Relaxed point defects in SnHfO4 (P2/c)

Each is one defect in a periodic cell, named by the atoms that it adds and removes. Nearby atoms may have rearranged, and its site needn't be the most stable one. Unless it was free, the lattice is the bulk crystal's, which may come from another functional.

O in place of one Sn atom (Hf16O65Sn15, charge -4), loosely relaxed in r2SCAN:
96
Lattice="9.657 -5.7399 0.0321 -9.657 -5.7399 -0.0321 0.2382 -5.7399 -10.467" pbc="T T T"
O -0.675 -14.619 -10.346
O -0.948 -6.491 -10.196
O -5.632 -12.129 -10.066
O -0.888 -12.042 -10.063
O -5.877 -9.238 -10.06
O 3.947 -12.107 -10.032
O -1.1 -9.247 -10.015
O 3.731 -9.235 -10.022
O -1.687 -15.43 -9.628
Hf -2.158 -13.463 -9.18
Sn -4.577 -10.533 -9.182
Hf -2.14 -7.547 -9.162
Hf 2.595 -13.453 -9.097
Sn 0.209 -10.519 -9.146
Sn 5.013 -10.522 -9.132
Hf 2.568 -7.545 -9.15
O -3.483 -12.12 -8.28
O 1.284 -12.101 -8.254
O 1.524 -9.25 -8.287
O -3.302 -9.242 -8.293
O 1.606 -14.883 -8.196
O 6.096 -12.091 -8.235
O 6.155 -9.161 -8.13
O 1.397 -6.45 -8.125
O -5.698 -10.865 -7.474
O -1.153 -13.728 -7.408
O -0.911 -10.863 -7.431
O 3.878 -10.859 -7.403
O -5.916 -7.984 -7.403
O -1.128 -8.036 -7.424
O 3.679 -7.994 -7.411
O -1.131 -5.268 -7.2
Hf -7.116 -9.635 -6.632
Hf -2.253 -9.591 -6.574
Sn 5.01 -6.72 -6.552
Sn 0.158 -6.649 -6.591
Sn 0.171 -12.459 -6.548
Hf 2.561 -9.55 -6.545
Hf 7.405 -9.62 -6.539
Sn -4.665 -6.682 -6.54
O 1.235 -10.852 -5.654
O -3.357 -7.989 -5.679
O 1.461 -13.738 -5.649
O -3.586 -10.855 -5.649
O 6.038 -10.852 -5.578
O 1.438 -7.992 -5.634
O 6.264 -7.968 -5.584
O 1.242 -5.113 -5.581
O -0.987 -12.118 -4.859
O -1.214 -9.271 -4.808
O -6.013 -9.238 -4.816
O 3.618 -9.235 -4.793
O -5.812 -6.376 -4.823
O 3.851 -6.375 -4.837
O -1.219 -3.503 -4.786
O -0.928 -6.443 -4.743
Hf -7.143 -7.667 -3.955
Sn -4.724 -10.535 -3.937
Sn 0.114 -10.546 -3.933
Sn 4.92 -10.514 -3.893
Hf -2.309 -7.657 -3.928
Hf 2.504 -7.617 -3.917
Hf 7.351 -7.628 -3.889
Sn 0.085 -4.802 -3.917
O 1.132 -12.178 -3.096
O 1.408 -9.242 -3.06
O -3.407 -9.267 -3.022
O 6.237 -9.239 -3.013
O -3.654 -6.388 -3.042
O 1.19 -6.364 -2.98
O 5.997 -6.382 -2.992
O 1.404 -3.519 -3.033
O -1.04 -10.845 -2.251
O -6.094 -7.988 -2.194
O -1.249 -7.967 -2.224
O 3.603 -7.982 -2.226
O -5.846 -5.107 -2.236
O -1.037 -5.094 -2.194
O 3.761 -5.122 -2.222
O -1.247 -2.248 -2.2
Hf 2.423 -9.608 -1.268
Sn -4.785 -6.691 -1.329
Sn 0.029 -6.688 -1.288
Sn 4.84 -6.703 -1.269
Hf 2.45 -3.855 -1.272
Hf -2.362 -3.805 -1.29
Sn 0.054 -0.912 -1.26
Hf -2.316 -9.611 -1.243
O 1.319 -10.998 -0.605
O -3.477 -7.972 -0.465
O 1.405 -7.929 -0.466
O 6.142 -8.003 -0.389
O -3.706 -5.102 -0.444
O 1.102 -5.102 -0.393
O 5.858 -5.107 -0.422
O 1.33 -2.293 -0.424

O in place of one Sn atom (Hf16O65Sn15, charge -6), loosely relaxed in r2SCAN:
96
Lattice="9.657 -5.7399 0.0321 -9.657 -5.7399 -0.0321 0.2382 -5.7399 -10.467" pbc="T T T"
O -1.128 -14.826 -10.115
O -5.88 -9.196 -10.083
O -1.063 -9.158 -10.06
O 3.91 -12.073 -10.024
O -5.724 -12.049 -10.036
O -0.882 -12.036 -10.041
O 3.648 -9.158 -9.995
Hf -2.177 -13.436 -9.244
Sn -4.532 -10.455 -9.204
Sn 0.213 -10.466 -9.161
Hf -1.841 -7.38 -9.162
Hf 2.586 -13.438 -9.082
Sn 4.959 -10.466 -9.135
Hf 2.283 -7.368 -9.104
O 0.236 -7.052 -8.915
O -3.205 -9.157 -8.362
O -3.487 -12.066 -8.294
O 1.284 -12.052 -8.287
O 6.151 -12.053 -8.274
O 1.542 -9.219 -8.272
O 6.292 -9.198 -8.258
O 1.55 -14.824 -8.208
O 2.001 -5.972 -7.611
O -0.901 -10.811 -7.451
O 3.693 -7.967 -7.456
O -1.192 -13.693 -7.415
O 3.906 -10.834 -7.401
O -5.44 -10.631 -7.398
O -5.936 -7.962 -7.434
O -1.083 -5.191 -7.272
O -1.259 -7.949 -7.216
Hf -7.186 -9.811 -6.709
Sn 0.225 -6.587 -6.725
Sn 0.177 -12.461 -6.598
Hf -2.299 -9.564 -6.59
Hf 7.409 -9.6 -6.558
Hf 2.611 -9.496 -6.558
Sn -4.63 -6.708 -6.591
Sn 4.992 -6.661 -6.584
O 1.434 -13.761 -5.697
O 1.268 -10.84 -5.719
O 1.44 -7.968 -5.654
O -3.525 -10.909 -5.566
O 6.029 -10.84 -5.616
O -3.445 -8.038 -5.609
O 6.23 -7.964 -5.632
O 1.141 -5.083 -5.482
O -0.96 -12.131 -4.905
O -6.078 -9.303 -4.854
O -5.816 -6.396 -4.855
O 3.833 -6.362 -4.855
O -1.213 -9.265 -4.824
O 3.62 -9.226 -4.78
O -1.277 -3.484 -4.788
O -1.012 -6.416 -4.717
Sn 0.158 -10.528 -4.024
Hf -7.171 -7.716 -4.024
Sn 4.912 -10.555 -3.908
Sn -4.74 -10.516 -3.926
Hf -2.31 -7.701 -3.883
Hf 2.487 -7.581 -3.911
Hf 7.322 -7.575 -3.944
Sn -0.003 -4.802 -3.875
O 1.168 -12.154 -3.135
O 1.431 -9.234 -3.081
O -3.413 -9.299 -2.999
O 6.205 -9.222 -3.038
O -3.683 -6.399 -3.027
O 1.135 -6.39 -2.962
O 5.982 -6.377 -2.954
O 1.36 -3.518 -3.028
O -0.985 -10.812 -2.408
O -1.269 -2.229 -2.259
O -6.105 -7.993 -2.245
O -1.267 -8.017 -2.16
O 3.574 -7.951 -2.205
O -5.859 -5.092 -2.23
O 3.714 -5.124 -2.229
O -1.084 -5.088 -2.141
Hf 2.405 -9.602 -1.27
Sn -4.849 -6.705 -1.291
Sn -0.007 -6.712 -1.266
Hf 2.438 -3.801 -1.26
Hf -2.416 -3.73 -1.304
Sn 0.002 -0.85 -1.311
Hf -2.27 -9.799 -1.184
Sn 4.831 -6.68 -1.234
O 1.267 -10.969 -0.568
O -3.551 -7.975 -0.456
O -3.71 -5.084 -0.464
O 1.313 -2.214 -0.528
O 1.353 -7.96 -0.447
O 6.161 -7.954 -0.369
O 1.081 -5.082 -0.405
O 5.726 -4.975 -0.419
O 8.042 -6.061 -0.156

O in place of one Sn atom (Hf16O65Sn15, charge +3, atomic moments summing to 2.4 μB), loosely relaxed in r2SCAN:
96
Lattice="9.657 -5.7399 0.0321 -9.657 -5.7399 -0.0321 0.2382 -5.7399 -10.467" pbc="T T T"
O -0.987 -6.391 -10.204
O -1.046 -14.87 -10.059
O -5.736 -12.076 -10.11
O -0.862 -12.115 -10.095
O 3.991 -12.061 -10.093
O -5.978 -9.205 -10.01
O -1.114 -9.247 -10.03
O 3.747 -9.218 -10.05
Hf -2.226 -13.286 -9.165
Hf 2.688 -13.239 -9.226
Sn -4.655 -10.511 -9.168
Sn 0.207 -10.528 -9.159
Hf 2.674 -7.697 -9.234
Sn 5.074 -10.503 -9.145
Hf -2.261 -7.693 -9.118
O -8.836 -10.678 -8.79
O 1.266 -12.165 -8.254
O -3.586 -12.085 -8.253
O -8.238 -9.611 -8.287
O -3.345 -9.237 -8.26
O 1.483 -9.186 -8.282
O 6.382 -9.212 -8.323
O 6.09 -12.119 -8.229
O 1.312 -6.186 -8.21
O -0.946 -10.882 -7.469
O 3.871 -10.86 -7.495
O -5.784 -10.83 -7.464
O -6.076 -8.027 -7.471
O -1.149 -13.753 -7.419
O -1.132 -8.006 -7.428
O 3.645 -7.96 -7.44
O -1.156 -5.321 -7.392
Sn -4.716 -6.709 -6.574
Sn 0.146 -12.446 -6.526
Hf -2.266 -9.637 -6.523
Hf 2.562 -9.598 -6.547
Hf 7.324 -9.518 -6.509
Sn 4.937 -6.678 -6.527
Hf -7.001 -9.621 -6.39
Sn 0.077 -6.734 -6.44
O 1.472 -13.758 -5.677
O 6.018 -10.835 -5.659
O -3.387 -7.986 -5.689
O 1.458 -7.966 -5.679
O 1.144 -5.092 -5.671
O -3.608 -10.864 -5.637
O 1.22 -10.841 -5.65
O 6.23 -7.975 -5.64
O -5.834 -6.345 -4.881
O -0.993 -12.092 -4.83
O -5.984 -9.206 -4.76
O -1.214 -9.205 -4.812
O 3.612 -9.198 -4.817
O -1.008 -6.362 -4.763
O 3.794 -6.288 -4.841
O -1.237 -3.479 -4.827
Sn -4.699 -10.534 -3.916
Sn 0.092 -10.491 -3.939
Sn 4.916 -10.502 -3.935
Hf -7.151 -7.573 -3.937
Hf -2.363 -7.618 -3.925
Hf 2.508 -7.597 -3.929
Hf 7.331 -7.625 -3.911
Sn 0.056 -4.749 -3.913
O 1.151 -12.098 -3.064
O 1.393 -3.475 -3.064
O -3.434 -9.219 -3.046
O 1.399 -9.196 -3.049
O 6.207 -9.22 -3.027
O -3.675 -6.344 -3.042
O 1.187 -6.33 -3.022
O 6.032 -6.347 -2.994
O -5.88 -5.098 -2.256
O -0.997 -10.832 -2.192
O -6.131 -7.972 -2.198
O -1.273 -7.987 -2.174
O 3.58 -7.956 -2.181
O -1.037 -5.101 -2.2
O 3.824 -5.105 -2.184
O -1.282 -2.278 -2.217
Hf 2.431 -3.886 -1.351
Sn 0.023 -1.004 -1.386
Hf -2.377 -9.579 -1.338
Hf 2.501 -9.523 -1.347
Sn -4.801 -6.682 -1.339
Sn 0.045 -6.692 -1.326
Sn 4.916 -6.68 -1.311
Hf -2.391 -3.872 -1.321
O -8.346 -5.323 -0.543
O -3.519 -7.969 -0.436
O 1.312 -8.023 -0.403
O 6.165 -7.978 -0.394
O -3.75 -5.095 -0.396
O 1.149 -5.15 -0.369
O 1.294 -2.278 -0.441
O 6.012 -5.124 -0.349

O in place of one Sn atom (Hf16O65Sn15, charge +1, atomic moments summing to 0.8 μB), loosely relaxed in r2SCAN:
96
Lattice="9.657 -5.7399 0.0321 -9.657 -5.7399 -0.0321 0.2382 -5.7399 -10.467" pbc="T T T"
O -0.937 -6.422 -10.153
O -1.028 -14.874 -10.079
O -5.686 -12.095 -10.078
O -0.862 -12.13 -10.076
O 3.944 -12.073 -10.095
O -5.981 -9.225 -10.032
O -1.116 -9.249 -10.042
O 3.737 -9.224 -10.046
Hf -2.235 -13.312 -9.157
Hf 2.672 -13.277 -9.222
Sn -4.622 -10.493 -9.167
Sn 0.195 -10.521 -9.162
Hf 2.674 -7.674 -9.25
Hf -2.154 -7.559 -9.167
Sn 5.047 -10.511 -9.138
O -8.776 -10.661 -8.826
O 1.269 -12.164 -8.259
O -3.558 -12.079 -8.252
O 6.043 -12.129 -8.26
O -8.187 -9.583 -8.294
O -3.335 -9.22 -8.28
O 1.486 -9.186 -8.296
O 6.382 -9.229 -8.327
O 1.391 -6.148 -8.204
O -0.931 -10.874 -7.463
O 3.854 -10.847 -7.476
O -6.08 -8.023 -7.465
O -1.151 -13.731 -7.426
O -5.751 -10.819 -7.447
O -1.125 -8.027 -7.429
O 3.642 -7.952 -7.443
O -1.071 -5.257 -7.321
Hf -2.274 -9.6 -6.574
Hf 2.54 -9.572 -6.551
Hf 7.423 -9.623 -6.56
Sn -4.711 -6.705 -6.579
Sn 0.143 -12.442 -6.532
Sn 0.043 -6.665 -6.48
Sn 4.971 -6.692 -6.527
Hf -7.002 -9.631 -6.386
O 1.468 -13.75 -5.664
O 6.011 -10.842 -5.661
O -3.393 -7.981 -5.683
O 6.245 -7.991 -5.656
O 1.432 -7.933 -5.709
O -3.6 -10.854 -5.636
O 1.224 -10.843 -5.633
O 1.207 -5.103 -5.598
O -5.844 -6.359 -4.874
O -0.973 -12.119 -4.825
O -1.23 -9.227 -4.813
O 3.588 -9.197 -4.817
O 3.811 -6.306 -4.843
O -1.227 -3.497 -4.82
O -5.994 -9.203 -4.746
O -0.991 -6.383 -4.727
Sn 4.915 -10.506 -3.954
Hf 2.479 -7.582 -3.956
Sn -4.699 -10.54 -3.917
Sn 0.07 -10.512 -3.924
Hf -7.173 -7.567 -3.914
Hf -2.353 -7.642 -3.921
Hf 7.318 -7.649 -3.942
Sn 0.055 -4.761 -3.893
O 1.385 -9.193 -3.073
O -3.68 -6.36 -3.051
O 1.39 -3.474 -3.056
O 1.149 -12.086 -2.973
O -3.442 -9.228 -3.029
O 6.194 -9.228 -3.035
O 6.023 -6.362 -2.995
O 1.181 -6.336 -2.994
O -5.873 -5.091 -2.263
O -1.055 -10.841 -2.231
O -6.124 -7.97 -2.198
O -1.282 -8 -2.162
O 3.56 -7.949 -2.21
O -1.052 -5.102 -2.184
O 3.801 -5.111 -2.198
O -1.292 -2.283 -2.234
Hf 2.493 -9.521 -1.369
Hf -2.392 -9.617 -1.32
Sn -4.794 -6.68 -1.333
Sn 0.021 -6.696 -1.316
Sn 4.896 -6.694 -1.309
Hf 2.422 -3.88 -1.341
Hf -2.412 -3.841 -1.31
Sn -0.061 -0.985 -1.286
O -8.351 -5.288 -0.607
O -3.518 -7.975 -0.439
O 1.314 -8.019 -0.417
O 6.123 -8.005 -0.393
O -3.737 -5.11 -0.406
O 1.126 -5.14 -0.375
O 5.93 -5.103 -0.369
O 1.307 -2.284 -0.445

O in place of one Sn atom (Hf16O65Sn15, charge -1, atomic moments summing to 2.6 μB), loosely relaxed in r2SCAN:
96
Lattice="9.657 -5.7399 0.0321 -9.657 -5.7399 -0.0321 0.2382 -5.7399 -10.467" pbc="T T T"
O -0.856 -12.165 -10.053
O -5.622 -12.129 -10.064
O 3.969 -12.085 -10.065
O -5.909 -9.208 -10.074
O -0.884 -6.505 -10.121
O -0.946 -14.991 -10.045
O -1.112 -9.275 -10.026
O 3.756 -9.225 -10.036
O -0.222 -15.828 -9.436
Sn -4.636 -10.479 -9.173
Sn 0.21 -10.526 -9.159
Hf 2.622 -7.608 -9.226
Hf 2.59 -13.39 -9.12
Hf -2.291 -13.247 -9.099
Sn 5.038 -10.532 -9.148
Hf -2.171 -7.593 -9.131
O -3.32 -9.232 -8.276
O 1.515 -9.224 -8.311
O 6.378 -9.213 -8.325
O 1.576 -14.817 -8.2
O -3.56 -12.051 -8.217
O 1.297 -12.055 -8.233
O 6.102 -12.098 -8.234
O 1.375 -6.396 -8.158
O -0.96 -10.881 -7.471
O -5.777 -10.849 -7.479
O -1.172 -13.715 -7.449
O 3.915 -10.802 -7.426
O -5.934 -7.957 -7.426
O -1.134 -8.041 -7.404
O 3.649 -7.956 -7.442
O -1.101 -5.242 -7.292
Sn 0.149 -12.443 -6.551
Hf -7.148 -9.575 -6.613
Hf 2.533 -9.568 -6.561
Hf -2.271 -9.607 -6.545
Hf 7.411 -9.612 -6.539
Sn -4.673 -6.671 -6.544
Sn 4.929 -6.683 -6.504
Sn 0.106 -6.65 -6.545
O 1.203 -10.828 -5.66
O -3.357 -7.97 -5.672
O 1.427 -7.964 -5.677
O 1.44 -13.705 -5.634
O -3.64 -10.841 -5.644
O 6.042 -10.833 -5.596
O 6.245 -7.961 -5.637
O 1.207 -5.096 -5.615
O -1.018 -12.096 -4.864
O -6.044 -9.213 -4.819
O -1.235 -9.249 -4.784
O 3.593 -9.225 -4.813
O -5.818 -6.354 -4.836
O -0.961 -6.388 -4.758
O 3.801 -6.371 -4.812
O -1.222 -3.483 -4.806
Sn -4.798 -10.538 -3.96
Hf -2.313 -7.602 -3.951
Sn 0.09 -10.547 -3.933
Sn 4.902 -10.5 -3.905
Hf -7.137 -7.637 -3.944
Hf 2.472 -7.648 -3.91
Hf 7.323 -7.623 -3.909
Sn 0.088 -4.768 -3.913
O 1.123 -12.158 -3.078
O -3.486 -9.234 -3.086
O 1.379 -9.245 -3.056
O 6.215 -9.22 -3.021
O -3.649 -6.37 -3.03
O 1.166 -6.363 -3.002
O 6.005 -6.335 -2.987
O 1.407 -3.506 -3.03
O -1.047 -10.834 -2.214
O -6.087 -7.989 -2.182
O -1.297 -8.013 -2.169
O 3.57 -7.978 -2.214
O -5.842 -5.102 -2.227
O -1.05 -5.11 -2.202
O 3.792 -5.116 -2.194
O -1.269 -2.239 -2.204
Hf -2.476 -9.631 -1.454
Hf 2.407 -9.627 -1.277
Sn -4.772 -6.692 -1.325
Sn 0.026 -6.703 -1.312
Sn 4.853 -6.719 -1.284
Hf 2.445 -3.883 -1.291
Hf -2.376 -3.822 -1.306
Sn 0.049 -0.941 -1.279
O -8.355 -5.287 -0.583
O -3.43 -8.01 -0.428
O 1.321 -7.996 -0.441
O 6.156 -7.998 -0.387
O -3.687 -5.13 -0.385
O 1.099 -5.131 -0.398
O 5.963 -5.108 -0.38
O 1.324 -2.317 -0.438

O in place of one Sn atom (Hf16O65Sn15, charge -3, atomic moments summing to 0.9 μB), loosely relaxed in r2SCAN:
96
Lattice="9.657 -5.7399 0.0321 -9.657 -5.7399 -0.0321 0.2382 -5.7399 -10.467" pbc="T T T"
O -0.615 -14.74 -10.333
O -0.965 -6.484 -10.194
O -5.616 -12.125 -10.055
O -5.895 -9.223 -10.071
O -0.875 -12.116 -10.048
O 3.946 -12.106 -10.044
O -1.096 -9.261 -10.021
O 3.744 -9.231 -10.027
O -1.497 -15.55 -9.659
Sn -4.609 -10.494 -9.184
Sn 5.011 -10.534 -9.151
Hf -2.153 -7.56 -9.155
Hf 2.585 -13.44 -9.104
Hf -2.248 -13.311 -9.097
Sn 0.216 -10.522 -9.143
Hf 2.575 -7.544 -9.147
O -3.309 -9.241 -8.286
O 1.53 -9.245 -8.286
O 1.596 -14.865 -8.196
O -3.507 -12.074 -8.236
O 1.287 -12.087 -8.249
O 6.099 -12.088 -8.242
O 6.262 -9.178 -8.238
O 1.402 -6.449 -8.127
O -5.713 -10.853 -7.472
O -0.936 -10.878 -7.451
O -1.157 -13.728 -7.432
O 3.901 -10.84 -7.413
O -5.922 -7.975 -7.415
O -1.128 -8.042 -7.42
O 3.706 -7.996 -7.412
O -1.13 -5.266 -7.223
Sn 0.172 -12.456 -6.552
Hf -7.129 -9.616 -6.629
Hf -2.261 -9.59 -6.562
Sn 0.158 -6.648 -6.59
Hf 2.568 -9.554 -6.546
Hf 7.415 -9.633 -6.535
Sn -4.666 -6.679 -6.543
Sn 4.966 -6.691 -6.506
O 1.229 -10.847 -5.663
O -3.355 -7.981 -5.673
O 1.455 -13.728 -5.642
O -3.603 -10.845 -5.633
O 6.037 -10.846 -5.581
O 1.443 -7.989 -5.645
O 6.262 -7.96 -5.613
O 1.232 -5.103 -5.591
O -0.994 -12.117 -4.87
O -1.217 -9.268 -4.801
O -6.02 -9.23 -4.811
O 3.617 -9.234 -4.79
O -5.812 -6.372 -4.826
O 3.826 -6.363 -4.813
O -1.217 -3.497 -4.795
O -0.932 -6.43 -4.748
Hf -7.136 -7.662 -3.95
Sn 0.114 -10.554 -3.942
Sn -4.745 -10.527 -3.926
Sn 4.914 -10.522 -3.888
Hf -2.299 -7.641 -3.931
Hf 2.492 -7.629 -3.909
Hf 7.338 -7.624 -3.901
Sn 0.09 -4.793 -3.918
O 1.133 -12.174 -3.091
O 1.395 -9.245 -3.065
O -3.415 -9.263 -3.019
O 6.234 -9.239 -3.021
O -3.646 -6.392 -3.025
O 1.187 -6.359 -2.988
O 5.993 -6.376 -2.992
O 1.404 -3.511 -3.027
O -1.048 -10.852 -2.26
O -6.082 -7.989 -2.184
O -1.26 -7.973 -2.205
O 3.593 -7.987 -2.224
O -5.835 -5.114 -2.219
O -1.041 -5.099 -2.196
O 3.761 -5.119 -2.209
O -1.257 -2.246 -2.203
Hf -2.345 -9.636 -1.306
Hf 2.414 -9.621 -1.278
Sn -4.766 -6.705 -1.311
Sn 0.036 -6.683 -1.304
Sn 4.836 -6.711 -1.273
Hf 2.451 -3.855 -1.267
Hf -2.371 -3.808 -1.298
Sn 0.052 -0.922 -1.264
O 1.288 -10.983 -0.596
O 1.383 -7.943 -0.47
O -3.425 -7.997 -0.416
O 6.136 -8.015 -0.392
O -3.683 -5.126 -0.407
O 1.092 -5.105 -0.391
O 5.873 -5.106 -0.431
O 1.329 -2.289 -0.421

O in place of one Sn atom (Hf16O65Sn15, charge -5, atomic moments summing to 0.8 μB), loosely relaxed in r2SCAN:
96
Lattice="9.657 -5.7399 0.0321 -9.657 -5.7399 -0.0321 0.2382 -5.7399 -10.467" pbc="T T T"
O -1.13 -14.825 -10.11
O -5.885 -9.203 -10.078
O -5.688 -12.062 -10.042
O 3.909 -12.06 -10.034
O -0.883 -12.036 -10.048
O -1.062 -9.141 -10.046
O 3.654 -9.149 -9.988
Hf -2.175 -13.431 -9.237
Sn -4.539 -10.46 -9.198
Sn 0.208 -10.474 -9.166
Hf -1.954 -7.391 -9.159
Hf 2.585 -13.429 -9.094
Sn 4.964 -10.465 -9.137
Hf 2.393 -7.377 -9.124
O 0.227 -7.113 -8.868
O -3.225 -9.156 -8.352
O -3.484 -12.058 -8.28
O 6.118 -12.064 -8.271
O 1.293 -12.037 -8.282
O 1.511 -9.176 -8.282
O 6.293 -9.199 -8.255
O 1.537 -14.808 -8.213
O 1.907 -5.964 -7.702
O -0.904 -10.815 -7.455
O 3.675 -7.945 -7.457
O -1.187 -13.702 -7.412
O 3.899 -10.817 -7.405
O -5.484 -10.664 -7.406
O -5.944 -7.963 -7.434
O -1.241 -7.968 -7.257
O -1.097 -5.231 -7.311
Hf -7.192 -9.775 -6.716
Sn 0.177 -12.46 -6.599
Hf -2.3 -9.583 -6.589
Hf 7.419 -9.614 -6.563
Hf 2.595 -9.501 -6.555
Sn -4.649 -6.704 -6.58
Sn 4.998 -6.663 -6.574
Sn 0.196 -6.59 -6.636
O 1.439 -13.755 -5.694
O 1.259 -10.832 -5.718
O 1.441 -7.961 -5.653
O -3.532 -10.904 -5.57
O 6.03 -10.842 -5.619
O -3.429 -8.027 -5.63
O 6.232 -7.974 -5.634
O 1.158 -5.073 -5.489
O -0.964 -12.128 -4.904
O -6.074 -9.292 -4.856
O -5.817 -6.385 -4.852
O -1.213 -9.263 -4.832
O 3.617 -9.221 -4.792
O 3.835 -6.367 -4.849
O -1.268 -3.493 -4.793
O -0.991 -6.421 -4.741
Sn 0.15 -10.526 -4.018
Hf -7.159 -7.71 -4.019
Sn -4.743 -10.51 -3.929
Sn 4.916 -10.542 -3.911
Hf -2.314 -7.699 -3.894
Hf 2.492 -7.588 -3.9
Hf 7.319 -7.582 -3.945
Sn 0.012 -4.797 -3.871
O 1.166 -12.153 -3.138
O 1.428 -9.24 -3.074
O -3.414 -9.284 -3.011
O 6.209 -9.217 -3.032
O -3.672 -6.39 -3.041
O 1.141 -6.384 -2.964
O 5.983 -6.374 -2.96
O 1.365 -3.51 -3.022
O -0.989 -10.813 -2.388
O -1.265 -2.228 -2.256
O -6.105 -7.985 -2.234
O -1.267 -8.013 -2.168
O 3.575 -7.958 -2.198
O -5.855 -5.089 -2.232
O 3.725 -5.118 -2.224
O -1.082 -5.086 -2.148
Hf 2.4 -9.616 -1.263
Sn -4.825 -6.695 -1.311
Sn -0.004 -6.711 -1.271
Hf 2.441 -3.805 -1.263
Hf -2.408 -3.736 -1.303
Sn 0.019 -0.861 -1.334
Hf -2.273 -9.766 -1.189
Sn 4.83 -6.677 -1.242
O 1.288 -11.007 -0.539
O -3.544 -7.973 -0.46
O 1.349 -7.967 -0.451
O -3.707 -5.076 -0.459
O 1.314 -2.225 -0.497
O 6.162 -7.946 -0.366
O 1.083 -5.081 -0.406
O 5.757 -4.994 -0.409
O 8.118 -6.094 -0.081

Hf in place of one O atom (Hf17O63Sn16, charge +2), loosely relaxed in r2SCAN:
96
Lattice="9.657 -5.7399 0.0321 -9.657 -5.7399 -0.0321 0.2382 -5.7399 -10.467" pbc="T T T"
O -1.3 -14.83 -10.145
O 4.029 -12.179 -10.073
O -0.911 -12.094 -10.098
O 3.777 -9.369 -10.107
O -5.753 -12.113 -9.954
O -5.956 -9.342 -10.032
O -1.076 -9.232 -10.024
O -0.835 -6.301 -10.037
Hf -2.322 -13.301 -9.243
Hf -7.313 -10.791 -9.169
Sn 0.178 -10.578 -9.157
Sn -4.416 -10.452 -9.17
Hf -2.121 -7.564 -9.169
Hf 2.678 -13.303 -9.111
Sn 5.092 -10.583 -9.147
Hf 2.666 -7.992 -9.139
Sn -0.199 -15.807 -8.861
O 1.235 -12.212 -8.255
O 6.319 -9.212 -8.265
O -3.556 -12.061 -8.221
O 6.144 -12.114 -8.22
O 1.541 -9.4 -8.217
O -3.269 -9.157 -8.248
O 1.476 -6.58 -8.165
O -5.829 -10.795 -7.568
O -1.092 -13.853 -7.546
O -0.962 -10.908 -7.462
O 3.904 -10.896 -7.464
O 3.748 -8.089 -7.389
O -5.961 -7.971 -7.409
O -1.079 -8.032 -7.437
O -1.132 -5.232 -7.294
Sn 0.101 -12.466 -6.549
Hf -2.226 -9.577 -6.517
Hf 7.285 -9.561 -6.466
Sn -4.65 -6.693 -6.536
Sn 0.167 -6.725 -6.539
Sn 4.945 -6.695 -6.533
Hf 2.61 -9.682 -6.436
Hf -7.029 -9.489 -6.396
O 1.441 -13.727 -5.665
O -3.651 -10.812 -5.708
O -3.333 -7.961 -5.675
O 1.488 -8.013 -5.673
O 1.221 -5.089 -5.694
O 1.209 -10.896 -5.618
O 6.039 -10.851 -5.57
O 6.275 -7.938 -5.627
O -1.025 -12.092 -4.865
O -5.854 -6.289 -4.865
O 3.795 -6.258 -4.887
O -1.213 -9.213 -4.787
O -5.948 -9.12 -4.775
O -0.928 -6.391 -4.804
O -1.218 -3.464 -4.823
O 3.647 -9.185 -4.75
Sn -4.703 -10.497 -3.958
Hf 2.502 -7.536 -3.98
Sn 0.079 -4.771 -3.958
Sn 0.06 -10.522 -3.928
Sn 4.933 -10.497 -3.873
Hf -2.327 -7.564 -3.922
Hf 7.36 -7.618 -3.869
Hf -7.169 -7.528 -3.915
O -3.451 -9.176 -3.095
O 1.363 -9.17 -3.114
O 1.401 -3.48 -3.112
O 1.117 -12.094 -3.02
O 6.238 -9.204 -3.004
O -3.691 -6.349 -3.015
O 1.207 -6.315 -2.995
O 6.028 -6.325 -3.025
O -1.03 -10.827 -2.194
O -6.166 -7.959 -2.192
O -1.282 -7.969 -2.193
O 3.595 -7.933 -2.238
O -5.883 -5.088 -2.232
O -1.032 -5.101 -2.237
O 3.813 -5.111 -2.235
O -1.251 -2.223 -2.162
Hf 2.446 -9.459 -1.475
Hf -2.435 -9.592 -1.396
Hf 2.41 -3.912 -1.392
Sn -4.874 -6.666 -1.323
Sn 0.03 -6.699 -1.313
Sn 4.92 -6.692 -1.317
Hf -2.334 -3.833 -1.313
Sn 0.049 -0.917 -1.24
O 1.345 -10.882 -0.555
O -3.622 -7.968 -0.461
O 1.343 -7.997 -0.383
O 6.175 -8.007 -0.384
O -3.703 -5.137 -0.423
O 1.114 -5.14 -0.382
O 5.973 -5.135 -0.393
O 1.336 -2.299 -0.416
